Relaxed structures from a DFT study of an O vacancy in amorphous In-Zn oxide (In:Zn = 1:2)

They can include metastable forms and reference structures, such as a clean host or a free molecule. Learned potentials proposed many of the starting structures, and made any amorphous part.

A periodic cell (In24O83Zn48, charge +2), relaxed in r2SCAN:
155
Lattice="12.4829 0 0 0 12.4829 0 0 0 12.4829" pbc="T T T"
Zn 2.743 0.113 0.044
O 12.211 11.894 0.08
In 4.87 7.91 0.331
O 11.631 2.947 0.611
O 8.126 3.705 0.603
O 2.358 4.527 0.566
O 9.354 0.772 0.702
In 8.409 8.932 0.668
Zn 11.306 1.028 0.846
O 8.95 6.796 0.791
O 7.475 10.999 0.836
O 11.33 8.421 0.869
Zn 5.58 11.361 0.855
O 2.3 1.681 1.002
O 2.797 7.803 0.966
O 2.318 10.888 1.029
O 5.117 2.783 1.158
Zn 9.99 3.817 1.213
O 5.661 6.032 1.183
Zn 4.213 4.547 1.384
O 11.209 5.505 1.363
In 0.518 4.44 1.55
O 5.122 9.605 1.746
Zn 6.834 3.125 2.045
In 0.58 11.433 2.132
Zn 3.836 1.665 2.2
In 8.294 12.238 2.328
Zn 12.337 7.876 2.363
O 4.759 12.391 2.477
O 12.198 0.769 2.643
O 8.446 8.827 2.743
In 9.518 6.267 2.8
O 0.97 6.39 2.831
Zn 2.742 7.261 2.839
In 3.526 10.655 2.82
O 7.447 1.51 3.102
O 9.627 4.083 3.104
O 3.689 5.552 3.093
Zn 6.581 9.395 3.134
O 9.986 11.425 3.11
Zn 5.672 6.051 3.217
O 12.379 9.732 3.207
Zn 1.182 1.72 3.48
O 0.611 3.687 3.468
O 6.251 4.245 3.529
O 1.99 11.811 3.705
O 3.024 2.354 3.842
O 10.922 7.463 3.8
In 10.2 9.5 3.765
O 2.911 8.914 3.917
O 6.969 11.235 3.917
Zn 5.891 0.507 3.974
O 5.705 7.838 4.017
Zn 10.962 0.231 4.087
Zn 8.695 2.637 4.1
Zn 11.271 3.614 4.13
In 2.593 4.374 4.382
Zn 0.099 6.041 4.536
O 8.402 6.319 4.503
Zn 1.119 9.263 4.698
O 10.45 1.979 4.779
Zn 7.013 7.293 5.345
Zn 4.306 8.487 5.29
In 5.929 3.684 5.487
O 11.035 4.995 5.53
Zn 1.212 12.093 5.492
O 5.308 1.456 5.557
O 1.001 1.591 5.591
O 0.468 7.678 5.687
Zn 7.347 10.857 5.729
O 7.946 3.125 5.834
O 11.623 12.078 5.813
O 1.353 5.101 5.908
Zn 11.029 7.585 5.883
O 10.201 9.456 5.908
In 3.112 1.819 5.982
O 3.901 3.863 6.036
In 8.898 5.124 6.139
O 7.144 9.029 6.309
O 1.082 10.318 6.335
O 6.679 5.588 6.425
O 3.811 7.026 6.432
In 11.5 1.528 6.599
O 4.53 10.039 6.568
Zn 11.616 10.493 6.908
O 3.119 12.394 6.862
Zn 5.127 12.379 6.89
Zn 7.913 1.524 6.973
Zn 12.258 4.675 7.023
In 1.838 6.853 7.062
O 9.734 6.932 7.123
O 7.122 12.18 7.093
Zn 8.828 8.652 7.151
Zn 5.246 6.259 7.507
In 2.72 10.35 7.559
O 9.727 1.306 7.713
Zn 5.882 9.425 7.817
Zn 3.334 4.203 7.92
O 11.909 3.084 7.971
O 2.657 2.381 8.135
O 9.006 4.645 8.254
O 12.339 6.226 8.389
O 2.035 8.468 8.548
O 5.186 4.451 8.603
O 7.296 2.321 8.747
O 5.072 0.636 8.8
O 2.587 5.749 8.8
O 5.442 7.74 8.82
O 11.587 10.003 8.779
Zn 9.417 2.887 8.862
Zn 7.182 4.435 8.893
In 10.236 6.205 9.041
O 8.313 8.649 9.001
O 12.236 0.379 9.106
Zn 3.178 0.597 9.058
In 0.855 2.18 9.205
Zn 5.328 2.504 9.181
Zn 10.352 0.519 9.436
In 7.004 12.452 9.375
O 6.072 10.472 9.533
O 2.688 11.18 9.469
In 0.206 8.336 9.649
In 3.575 7.558 9.718
Zn 0.935 5.35 9.845
In 9.778 9.774 9.84
O 8.96 11.771 9.91
Zn 6.747 8.576 10.123
O 10.711 7.858 10.309
Zn 4.407 10.84 10.502
In 0.768 11.672 10.477
O 10.011 2.191 10.574
O 1.991 0.96 10.722
O 0.82 3.626 10.694
Zn 4.88 4.768 10.668
O 6.806 5.078 10.655
O 4.284 2.91 10.883
O 10.492 5.167 10.855
Zn 11.358 3.474 11.207
O 0.719 6.786 11.193
O 3.868 9.087 11.225
O 0.655 9.719 11.213
O 4.013 6.333 11.348
O 7.081 0.916 11.351
Zn 2.421 2.823 11.847
Zn 8.505 2.157 11.876
O 9.631 10.098 11.915
Zn 8.613 11.903 11.907
O 4.559 12.205 11.937
Zn 5.355 1.641 11.972
O 6.841 8.079 11.972
In 11.056 6.739 12.134
Zn 2.254 6.312 12.283
Zn 2.216 9.326 12.332
In 7.399 5.697 12.452
Zn 11.528 10.07 12.462

A periodic cell (In24O83Zn48, charge +2), relaxed in HSE06:
155
Lattice="12.4829 0 0 0 12.4829 0 0 0 12.4829" pbc="T T T"
Zn 2.756 0.103 0.047
O 12.218 11.883 0.106
In 4.864 7.907 0.313
O 11.627 2.953 0.622
O 8.119 3.702 0.602
O 2.328 4.533 0.569
O 9.358 0.753 0.711
In 8.395 8.922 0.666
O 8.921 6.786 0.815
O 11.347 8.408 0.83
Zn 11.313 1.027 0.86
O 2.808 7.8 0.949
O 7.475 11.003 0.851
Zn 5.575 11.349 0.875
O 2.313 1.675 0.988
O 2.314 10.881 1.032
O 5.109 2.771 1.177
Zn 9.985 3.836 1.212
O 5.645 6.026 1.164
O 11.206 5.515 1.346
Zn 4.192 4.533 1.381
In 0.503 4.456 1.561
O 5.112 9.591 1.748
Zn 6.823 3.12 2.055
In 0.589 11.433 2.136
Zn 3.819 1.65 2.212
In 8.294 12.23 2.333
Zn 12.306 7.884 2.358
O 4.74 12.373 2.492
O 12.205 0.754 2.659
O 8.447 8.853 2.729
In 9.511 6.266 2.807
O 0.953 6.402 2.811
Zn 2.728 7.25 2.816
In 3.517 10.633 2.812
O 7.463 1.504 3.099
O 9.624 4.095 3.101
O 3.673 5.537 3.089
Zn 6.576 9.393 3.137
Zn 5.651 6.048 3.198
O 12.357 9.744 3.197
O 9.945 11.435 3.176
Zn 1.153 1.75 3.507
O 0.602 3.711 3.471
O 6.254 4.253 3.539
O 1.986 11.766 3.705
O 10.901 7.477 3.783
In 10.189 9.505 3.769
O 3.008 2.358 3.851
O 2.9 8.901 3.897
O 6.958 11.233 3.931
Zn 5.9 0.499 3.967
O 5.712 7.825 4.02
Zn 10.968 0.234 4.103
Zn 8.7 2.642 4.106
Zn 11.257 3.634 4.138
In 2.612 4.369 4.396
Zn 0.131 6.048 4.532
O 8.421 6.321 4.519
Zn 1.115 9.265 4.689
O 10.46 1.989 4.788
Zn 7.021 7.292 5.345
Zn 4.282 8.449 5.276
O 5.32 1.479 5.538
In 5.939 3.692 5.485
O 11.036 5.018 5.529
Zn 1.197 12.086 5.476
O 1.013 1.572 5.594
O 0.464 7.676 5.688
Zn 7.347 10.86 5.741
O 7.95 3.141 5.835
O 11.62 12.093 5.837
O 1.367 5.105 5.891
Zn 11.015 7.571 5.862
O 10.204 9.449 5.898
In 3.113 1.812 5.977
O 3.913 3.843 6.035
In 8.902 5.135 6.152
O 7.155 9.033 6.314
O 1.089 10.324 6.332
O 6.684 5.584 6.44
O 3.786 6.979 6.404
In 11.492 1.533 6.601
O 4.493 9.962 6.566
Zn 11.617 10.481 6.901
O 3.179 12.398 6.862
Zn 5.165 12.473 6.916
Zn 7.925 1.546 6.994
Zn 12.268 4.671 7.006
In 1.831 6.85 7.061
O 9.738 6.933 7.134
O 7.133 12.193 7.107
Zn 8.833 8.647 7.161
Zn 5.221 6.255 7.493
In 2.725 10.36 7.544
O 9.737 1.333 7.73
Zn 5.864 9.411 7.804
O 11.967 3.063 7.937
Zn 3.338 4.187 7.922
O 2.658 2.366 8.13
O 9.022 4.662 8.258
O 12.343 6.208 8.372
O 2.027 8.462 8.543
O 5.181 4.46 8.608
O 7.31 2.369 8.749
O 5.104 0.658 8.833
O 2.587 5.749 8.784
O 5.423 7.731 8.817
O 11.567 9.985 8.772
Zn 9.366 2.896 8.898
Zn 7.18 4.494 8.873
Zn 3.201 0.594 9.047
In 10.268 6.199 9.033
O 8.311 8.678 9.008
O 12.238 0.381 9.153
In 0.868 2.166 9.199
Zn 5.372 2.522 9.223
Zn 10.347 0.538 9.446
O 2.689 11.181 9.447
In 7.006 12.414 9.39
O 6.059 10.468 9.52
In 0.209 8.353 9.647
In 3.562 7.559 9.706
Zn 0.938 5.352 9.836
In 9.781 9.769 9.845
O 8.965 11.767 9.918
Zn 6.74 8.561 10.113
O 10.723 7.851 10.293
Zn 4.4 10.831 10.498
In 0.789 11.681 10.483
O 10.011 2.201 10.587
O 2.007 0.948 10.714
O 0.827 3.612 10.67
Zn 4.895 4.789 10.656
O 6.82 5.119 10.652
O 10.529 5.175 10.845
O 4.304 2.927 10.902
Zn 11.374 3.472 11.212
O 0.73 6.798 11.171
O 3.86 9.078 11.212
O 0.658 9.739 11.195
O 7.082 0.914 11.337
O 4.003 6.342 11.328
Zn 2.421 2.823 11.846
Zn 8.508 2.14 11.891
O 9.616 10.075 11.914
Zn 8.612 11.891 11.916
O 4.569 12.19 11.942
Zn 5.35 1.631 11.98
O 6.828 8.099 11.977
In 11.073 6.738 12.116
Zn 2.256 6.312 12.273
Zn 2.218 9.327 12.325
Zn 11.52 10.069 12.444
In 7.391 5.683 12.465

A periodic cell (In24O83Zn48, charge +2), relaxed in r2SCAN:
155
Lattice="12.4829 0 0 0 12.4829 0 0 0 12.4829" pbc="T T T"
Zn 2.02 6.259 0.047
O 12.295 11.821 0.122
Zn 2.779 0.119 0.199
In 4.926 7.83 0.335
O 2.573 4.412 0.388
O 11.447 2.839 0.531
O 7.928 3.574 0.504
In 8.46 8.969 0.655
Zn 11.385 0.884 0.835
O 0.129 5.813 0.794
O 9.092 6.676 0.801
O 7.535 11.046 0.83
O 9.423 0.84 0.929
Zn 5.625 11.326 0.875
O 2.194 1.75 1.006
O 2.83 7.763 1.024
O 11.449 8.393 0.958
O 2.331 10.856 1.057
O 5.067 2.715 1.155
Zn 9.578 2.906 1.224
In 0.712 3.796 1.167
O 5.843 6.003 1.213
Zn 4.316 4.596 1.292
O 5.183 9.572 1.75
Zn 6.765 3.045 2.034
In 0.582 11.298 2.228
Zn 3.786 1.715 2.254
Zn 0.04 7.437 2.255
In 8.347 12.159 2.43
O 4.758 12.421 2.463
O 12.227 0.681 2.636
O 8.481 8.687 2.71
In 9.273 6.221 2.84
In 3.573 10.679 2.833
O 9.63 4.069 2.864
Zn 2.915 7.316 2.931
O 3.803 5.531 3.023
O 7.467 1.47 3.131
Zn 6.637 9.325 3.14
O 10.024 11.231 3.138
O 0.575 3.647 3.232
Zn 5.743 6.002 3.235
O 12.458 9.59 3.268
Zn 1.165 1.694 3.495
O 1.244 6.481 3.457
O 6.415 4.212 3.561
O 10.956 7.198 3.554
In 10.345 9.257 3.744
O 2.035 11.876 3.696
O 2.97 2.479 3.817
Zn 11.27 3.668 3.918
O 6.969 11.176 3.948
Zn 10.909 0.176 4.016
Zn 5.906 0.494 3.973
O 3.008 9.004 3.989
Zn 8.653 2.724 4.099
O 5.757 7.811 4.051
In 2.376 4.565 4.225
O 10.438 1.995 4.594
O 8.326 6.309 4.599
Zn 1.17 9.199 4.745
Zn 12.271 6.235 4.752
Zn 4.41 8.606 5.317
O 5.277 1.444 5.541
O 0.996 1.673 5.548
In 5.927 3.69 5.497
O 11.022 4.814 5.534
Zn 6.918 7.232 5.489
Zn 1.277 12.146 5.496
Zn 7.383 10.816 5.767
O 11.651 12.185 5.752
In 3.104 1.917 5.921
O 7.96 3.142 5.87
O 0.45 7.744 5.895
O 10.149 9.469 5.872
O 3.898 3.926 5.965
O 1.346 5.088 5.997
In 8.991 5.158 6.177
O 1.06 10.378 6.319
In 11.506 1.674 6.412
O 3.968 7.064 6.362
O 7.085 9.006 6.431
O 6.727 5.545 6.602
O 4.552 10.181 6.606
Zn 11.325 8.052 6.787
Zn 11.557 10.653 6.806
Zn 5.099 12.342 6.835
O 3.035 12.464 6.825
Zn 7.959 1.542 7.024
In 2.02 6.852 6.982
Zn 12.251 4.797 7.102
O 7.16 12.185 7.089
O 9.81 6.96 7.161
Zn 8.781 8.594 7.165
O 9.81 1.347 7.634
Zn 5.225 6.258 7.611
In 2.683 10.397 7.571
Zn 3.348 4.184 7.842
Zn 5.756 9.386 7.891
O 11.881 3.111 7.961
O 2.596 2.406 8.141
O 9.069 4.696 8.264
O 2.137 8.495 8.443
O 11.397 9.591 8.427
O 12.224 6.26 8.503
Zn 9.915 3.052 8.632
O 5.189 4.425 8.622
Zn 7.197 4.368 8.647
O 2.628 5.721 8.704
O 5.061 0.541 8.754
O 7.264 2.295 8.768
O 5.364 7.728 8.914
Zn 3.15 0.625 8.964
Zn 5.317 2.427 9.115
O 8.471 8.352 9.136
In 10.073 6.384 9.185
O 12.208 0.371 9.29
In 0.806 2.213 9.262
In 7.011 12.377 9.332
Zn 10.294 0.588 9.421
O 2.708 11.232 9.496
In 0.315 8.352 9.585
O 6.129 10.404 9.589
Zn 1.008 5.385 9.824
In 3.451 7.466 9.895
In 9.807 9.739 9.893
O 8.997 11.736 9.902
Zn 6.769 8.493 10.123
O 9.867 2.313 10.441
O 10.904 7.914 10.487
Zn 4.418 10.821 10.524
O 7.066 4.613 10.647
In 0.874 11.772 10.638
O 2.065 1.077 10.729
O 0.64 3.717 10.699
Zn 5.039 4.721 10.653
O 1.458 7.034 10.826
O 4.46 2.841 10.851
Zn 7.984 2.744 11.039
O 10.259 5.264 10.967
O 0.689 9.761 11.146
Zn 11.165 3.567 11.2
O 7.142 0.93 11.267
O 3.919 9.082 11.292
O 4.28 6.267 11.409
Zn 2.698 2.758 11.741
Zn 5.434 1.562 12.018
O 6.968 7.973 11.976
O 9.696 10.159 11.951
O 4.559 12.192 11.988
Zn 8.626 12.156 11.952
In 11.034 6.713 12.256
Zn 2.241 9.276 12.338
In 7.505 5.626 12.392
Zn 11.6 9.977 12.444

A periodic cell (In24O83Zn48, charge +2), relaxed in HSE06:
155
Lattice="12.4829 0 0 0 12.4829 0 0 0 12.4829" pbc="T T T"
Zn 2.031 6.254 0.016
O 12.307 11.817 0.133
Zn 2.797 0.088 0.208
In 4.915 7.821 0.32
O 2.538 4.398 0.406
O 11.457 2.849 0.537
O 7.928 3.569 0.505
In 8.443 8.976 0.653
Zn 11.404 0.888 0.848
O 0.109 5.837 0.761
O 9.076 6.651 0.817
O 7.54 11.058 0.84
O 9.438 0.828 0.938
O 11.436 8.396 0.938
Zn 5.625 11.314 0.89
O 2.217 1.711 1.009
O 2.833 7.753 1.009
O 2.329 10.834 1.064
O 5.065 2.708 1.171
Zn 9.577 2.894 1.223
In 0.673 3.857 1.186
O 5.82 5.998 1.198
Zn 4.292 4.576 1.308
O 5.177 9.559 1.748
Zn 6.762 3.044 2.043
Zn 0.018 7.435 2.232
In 0.598 11.303 2.228
Zn 3.779 1.701 2.265
In 8.352 12.155 2.435
O 4.748 12.4 2.474
O 12.233 0.666 2.648
O 8.486 8.714 2.693
In 9.293 6.193 2.844
In 3.57 10.662 2.826
O 9.633 4.053 2.868
Zn 2.895 7.311 2.915
O 3.784 5.523 3.03
O 7.482 1.464 3.13
Zn 6.636 9.325 3.138
O 0.565 3.656 3.231
Zn 5.721 6.004 3.223
O 9.987 11.24 3.203
O 12.438 9.615 3.261
O 1.227 6.473 3.424
Zn 1.155 1.708 3.501
O 10.945 7.209 3.539
O 6.4 4.218 3.566
In 10.339 9.26 3.74
O 2.042 11.847 3.694
O 2.961 2.488 3.824
Zn 11.263 3.661 3.943
Zn 10.93 0.166 4.039
Zn 5.915 0.485 3.968
O 3.007 8.998 3.977
O 6.962 11.177 3.954
Zn 8.663 2.704 4.12
O 5.763 7.808 4.055
In 2.374 4.559 4.226
O 10.45 1.989 4.622
O 8.342 6.297 4.592
Zn 12.279 6.254 4.736
Zn 1.165 9.208 4.731
Zn 4.402 8.597 5.312
O 5.276 1.444 5.529
In 5.93 3.695 5.493
O 11.017 4.842 5.526
Zn 6.94 7.236 5.477
Zn 1.297 12.142 5.496
O 1.004 1.668 5.551
Zn 7.371 10.825 5.774
O 11.672 12.184 5.774
In 3.108 1.918 5.917
O 7.952 3.151 5.874
O 0.46 7.745 5.892
O 10.178 9.449 5.867
O 3.912 3.908 5.972
O 1.361 5.099 5.979
In 8.99 5.17 6.182
O 1.081 10.375 6.318
In 11.518 1.655 6.424
O 3.958 7.066 6.366
O 7.102 9.01 6.428
O 6.729 5.551 6.597
O 4.545 10.168 6.615
Zn 11.33 8.027 6.788
Zn 11.577 10.632 6.797
O 3.048 12.471 6.821
Zn 5.102 12.372 6.85
In 2.02 6.856 6.979
Zn 7.962 1.556 7.051
Zn 12.264 4.782 7.074
O 7.159 12.191 7.106
O 9.798 6.964 7.178
Zn 8.796 8.613 7.176
O 9.818 1.351 7.636
Zn 5.221 6.258 7.605
In 2.69 10.397 7.57
Zn 3.352 4.173 7.847
O 11.899 3.099 7.941
Zn 5.761 9.374 7.885
O 2.585 2.401 8.143
O 9.082 4.702 8.257
O 2.131 8.498 8.441
O 11.398 9.592 8.438
O 12.226 6.257 8.474
Zn 9.934 3.06 8.622
O 5.19 4.429 8.624
Zn 7.205 4.385 8.656
O 2.631 5.727 8.685
O 5.073 0.556 8.769
O 7.277 2.323 8.787
O 5.359 7.725 8.918
Zn 3.157 0.627 8.963
Zn 5.337 2.437 9.145
O 8.461 8.401 9.136
In 10.11 6.37 9.173
O 12.206 0.385 9.311
In 0.81 2.211 9.262
In 7.006 12.357 9.342
Zn 10.287 0.6 9.426
O 2.701 11.234 9.484
In 0.319 8.368 9.586
O 6.117 10.408 9.582
Zn 1.007 5.397 9.801
In 3.446 7.468 9.881
In 9.811 9.741 9.892
O 8.997 11.737 9.91
Zn 6.765 8.498 10.128
O 9.878 2.332 10.434
O 10.908 7.909 10.465
Zn 4.408 10.816 10.52
Zn 5.037 4.73 10.647
In 0.871 11.781 10.636
O 2.057 1.067 10.724
O 0.635 3.722 10.666
O 7.063 4.639 10.661
O 1.459 7.044 10.804
O 4.454 2.848 10.869
Zn 7.988 2.747 11.015
O 10.28 5.279 10.956
O 0.685 9.778 11.134
Zn 11.178 3.578 11.203
O 7.136 0.934 11.253
O 3.914 9.072 11.282
O 4.251 6.269 11.4
Zn 2.69 2.736 11.769
O 9.683 10.132 11.942
Zn 5.427 1.559 12.021
O 6.958 7.987 11.989
O 4.572 12.179 11.99
Zn 8.613 12.17 11.958
In 11.006 6.732 12.245
Zn 2.24 9.269 12.328
In 7.493 5.609 12.418
Zn 11.59 9.985 12.433

A periodic cell (In24O83Zn48, charge +2), relaxed in r2SCAN:
155
Lattice="12.4829 0 0 0 12.4829 0 0 0 12.4829" pbc="T T T"
Zn 1.932 6.287 0.103
O 12.263 11.845 0.087
Zn 2.687 0.148 0.182
O 7.86 3.605 0.199
O 2.557 4.456 0.365
In 4.865 7.893 0.378
O 11.444 2.854 0.563
In 8.378 8.992 0.649
O 9.089 6.661 0.738
Zn 11.353 0.898 0.822
O 9.377 0.881 0.882
O 0.105 5.762 0.863
O 11.616 8.374 0.857
O 7.488 11.051 0.865
Zn 5.577 11.374 0.875
O 2.137 1.81 0.986
O 5.047 2.738 1.131
Zn 9.514 2.962 1.121
O 2.772 7.772 1.075
O 2.274 10.882 1.07
In 0.741 3.76 1.238
O 5.802 6.004 1.208
Zn 4.283 4.618 1.26
O 5.139 9.616 1.78
Zn 6.754 3.08 1.952
Zn 3.749 1.743 2.226
Zn 0.067 7.408 2.237
In 0.528 11.294 2.236
In 8.333 12.189 2.42
O 4.707 12.446 2.46
O 12.189 0.686 2.632
O 8.441 8.669 2.699
O 9.554 4.062 2.791
In 9.198 6.235 2.792
In 3.524 10.694 2.846
O 3.782 5.518 3.037
Zn 2.891 7.305 2.989
O 7.44 1.513 3.064
O 10 11.227 3.114
Zn 5.706 6.009 3.229
Zn 6.603 9.358 3.159
O 0.543 3.637 3.298
O 12.428 9.583 3.28
O 10.922 7.206 3.426
Zn 1.129 1.673 3.537
O 6.507 4.253 3.512
O 1.225 6.431 3.533
In 10.318 9.245 3.749
O 1.987 11.887 3.703
O 2.934 2.477 3.805
Zn 5.887 0.512 3.934
Zn 11.203 3.676 3.877
Zn 10.88 0.168 4.018
O 2.984 9.006 4.009
O 6.961 11.21 3.955
Zn 8.613 2.725 4.092
O 5.728 7.816 4.052
In 2.354 4.577 4.286
O 10.407 2.003 4.588
O 8.44 6.402 4.644
Zn 12.134 6.309 4.699
Zn 1.141 9.177 4.761
Zn 4.374 8.572 5.364
O 5.3 1.446 5.509
In 5.965 3.725 5.457
O 11.039 4.852 5.505
Zn 6.939 7.271 5.457
Zn 1.265 12.12 5.521
O 0.998 1.636 5.581
O 11.618 12.159 5.747
Zn 7.331 10.865 5.793
In 3.142 1.879 5.883
O 7.956 3.143 5.887
O 3.958 3.899 5.897
O 0.402 7.709 5.871
O 10.205 9.384 5.867
O 1.538 4.924 6.243
In 8.985 5.178 6.21
O 1.068 10.355 6.341
In 11.491 1.657 6.4
O 3.83 7.017 6.354
O 7.111 9.041 6.416
O 6.693 5.599 6.519
O 4.593 10.127 6.631
Zn 11.562 10.603 6.79
O 3.081 12.435 6.795
Zn 5.122 12.363 6.829
Zn 11.354 7.958 6.943
Zn 7.957 1.62 7.138
Zn 12.245 4.816 7.078
In 1.914 6.866 7.106
Zn 8.817 8.584 7.105
O 7.172 12.252 7.118
O 9.803 6.918 7.308
Zn 5.149 6.222 7.545
O 9.81 1.364 7.647
Zn 3.114 4.245 7.611
In 2.726 10.382 7.565
O 11.894 3.122 7.933
Zn 5.848 9.393 7.973
O 2.637 2.395 8.09
O 9.059 4.617 8.236
O 0.065 6.373 8.351
O 11.358 9.585 8.442
O 2.112 8.523 8.496
O 5.269 4.447 8.619
O 5.098 0.682 8.7
Zn 9.992 3.061 8.683
Zn 7.21 4.486 8.828
O 2.814 5.617 8.929
O 5.291 7.704 8.853
Zn 3.2 0.625 8.97
O 7.35 2.42 9.028
Zn 5.322 2.526 9.084
O 8.364 8.43 9.074
O 12.244 0.332 9.166
In 0.84 2.173 9.167
Zn 10.336 0.516 9.363
In 9.586 6.397 9.378
In 6.956 12.328 9.36
O 2.719 11.246 9.473
In 0.227 8.309 9.611
O 6.015 10.488 9.566
Zn 1.012 5.382 9.842
In 3.418 7.586 9.936
In 9.729 9.733 9.888
O 8.987 11.744 9.9
Zn 6.787 7.795 10.085
O 7.597 5.877 10.256
Zn 4.35 4.799 10.358
O 10.015 2.221 10.453
O 10.767 7.889 10.462
Zn 4.393 10.827 10.564
In 0.862 11.747 10.57
O 2.041 1.045 10.71
O 0.776 3.647 10.655
O 4.369 2.902 10.818
O 10.596 5.226 10.834
O 1.406 7.033 10.865
Zn 8.127 2.425 10.993
O 0.642 9.763 11.115
Zn 11.304 3.501 11.205
O 7.066 0.809 11.318
O 4.346 6.358 11.383
O 3.829 9.135 11.366
Zn 2.564 2.791 11.674
Zn 5.358 1.603 11.972
O 6.871 8.034 12.036
O 9.655 10.161 11.967
Zn 8.614 12.077 11.961
O 4.487 12.239 12.004
In 11.063 6.687 12.234
In 7.402 5.715 12.327
Zn 2.135 9.283 12.384
Zn 11.566 10.007 12.427

A periodic cell (In24O83Zn48, charge +2), relaxed in HSE06:
155
Lattice="12.4829 0 0 0 12.4829 0 0 0 12.4829" pbc="T T T"
Zn 1.939 6.276 0.077
O 12.274 11.834 0.1
Zn 2.691 0.134 0.183
O 7.87 3.61 0.206
O 2.535 4.439 0.374
In 4.855 7.883 0.36
O 11.454 2.851 0.562
In 8.352 9.005 0.653
Zn 11.361 0.892 0.833
O 0.094 5.75 0.836
O 9.094 6.649 0.759
O 11.675 8.361 0.825
O 9.384 0.868 0.889
O 7.487 11.063 0.87
Zn 5.567 11.365 0.89
O 2.14 1.794 0.987
O 5.048 2.727 1.139
Zn 9.522 2.955 1.126
O 2.775 7.759 1.06
O 2.272 10.87 1.074
In 0.728 3.77 1.244
O 5.797 5.995 1.185
Zn 4.274 4.605 1.255
O 5.132 9.602 1.775
Zn 6.749 3.081 1.962
Zn 3.739 1.736 2.229
Zn 0.058 7.364 2.214
In 0.544 11.303 2.237
In 8.328 12.187 2.424
O 4.693 12.432 2.469
O 12.189 0.672 2.645
O 8.447 8.698 2.688
O 9.561 4.054 2.799
In 9.225 6.216 2.8
In 3.52 10.682 2.839
O 3.768 5.511 3.032
Zn 2.878 7.3 2.972
O 7.454 1.509 3.064
Zn 5.689 6.009 3.21
Zn 6.598 9.357 3.16
O 9.95 11.242 3.184
O 0.54 3.642 3.291
O 12.398 9.631 3.289
O 10.919 7.224 3.414
Zn 1.117 1.684 3.547
O 6.489 4.256 3.516
O 1.219 6.421 3.521
O 1.995 11.869 3.699
O 2.925 2.484 3.808
In 10.313 9.257 3.753
Zn 5.892 0.506 3.93
Zn 11.204 3.674 3.9
Zn 10.894 0.162 4.041
O 2.977 9.004 3.993
O 6.945 11.21 3.963
Zn 8.623 2.712 4.11
O 5.732 7.81 4.054
In 2.355 4.575 4.28
O 10.42 2.004 4.615
O 8.443 6.383 4.63
Zn 12.137 6.335 4.694
Zn 1.132 9.19 4.747
Zn 6.956 7.277 5.446
Zn 4.357 8.553 5.355
O 5.3 1.458 5.495
In 5.967 3.74 5.453
O 11.035 4.88 5.501
Zn 1.276 12.118 5.517
O 1.004 1.628 5.585
Zn 7.318 10.868 5.801
O 11.63 12.163 5.772
In 3.145 1.88 5.871
O 7.949 3.156 5.89
O 3.966 3.883 5.9
O 0.411 7.717 5.872
O 10.226 9.37 5.866
O 1.546 4.933 6.225
In 8.984 5.193 6.213
O 1.087 10.358 6.342
In 11.497 1.643 6.413
O 3.818 7.006 6.359
O 7.128 9.043 6.423
O 6.693 5.606 6.512
O 4.576 10.091 6.632
Zn 11.578 10.584 6.783
O 3.11 12.444 6.787
Zn 5.136 12.423 6.849
Zn 11.361 7.939 6.957
Zn 12.255 4.808 7.059
In 1.911 6.87 7.102
Zn 8.832 8.598 7.119
O 7.169 12.26 7.133
Zn 7.959 1.638 7.158
O 9.794 6.921 7.319
Zn 5.144 6.221 7.545
Zn 3.091 4.235 7.596
In 2.735 10.384 7.56
O 9.813 1.372 7.651
O 11.905 3.113 7.919
Zn 5.835 9.379 7.966
O 2.613 2.388 8.089
O 9.068 4.633 8.23
O 0.069 6.38 8.329
O 11.357 9.578 8.45
O 2.113 8.522 8.494
O 5.274 4.456 8.621
O 5.11 0.695 8.727
Zn 10.001 3.074 8.673
Zn 7.216 4.507 8.826
O 2.812 5.616 8.914
O 5.292 7.696 8.867
Zn 3.204 0.632 8.961
O 7.359 2.456 9.032
Zn 5.343 2.539 9.114
O 8.378 8.434 9.091
O 12.239 0.344 9.19
In 0.835 2.17 9.17
Zn 10.323 0.531 9.371
In 9.586 6.403 9.381
In 6.955 12.303 9.366
O 2.712 11.254 9.454
In 0.235 8.316 9.608
O 6.004 10.488 9.556
Zn 1.012 5.389 9.824
In 3.414 7.587 9.926
In 9.739 9.726 9.897
O 8.992 11.731 9.907
Zn 6.796 7.79 10.092
Zn 4.331 4.806 10.336
O 7.612 5.881 10.278
O 10.021 2.241 10.446
O 10.78 7.887 10.454
O 0.768 3.648 10.631
Zn 4.382 10.823 10.558
In 0.862 11.751 10.56
O 2.033 1.034 10.709
O 4.364 2.911 10.829
O 10.591 5.243 10.836
O 1.404 7.037 10.847
Zn 8.133 2.432 10.986
O 0.643 9.778 11.094
Zn 11.307 3.519 11.21
O 7.069 0.814 11.294
O 4.304 6.358 11.381
O 3.824 9.127 11.356
Zn 2.557 2.777 11.681
Zn 5.351 1.596 11.97
O 9.648 10.132 11.971
Zn 8.606 12.082 11.964
O 4.492 12.231 12.005
O 6.866 8.035 12.05
In 11.057 6.698 12.227
In 7.419 5.712 12.342
Zn 2.133 9.277 12.378
Zn 11.566 10.003 12.417
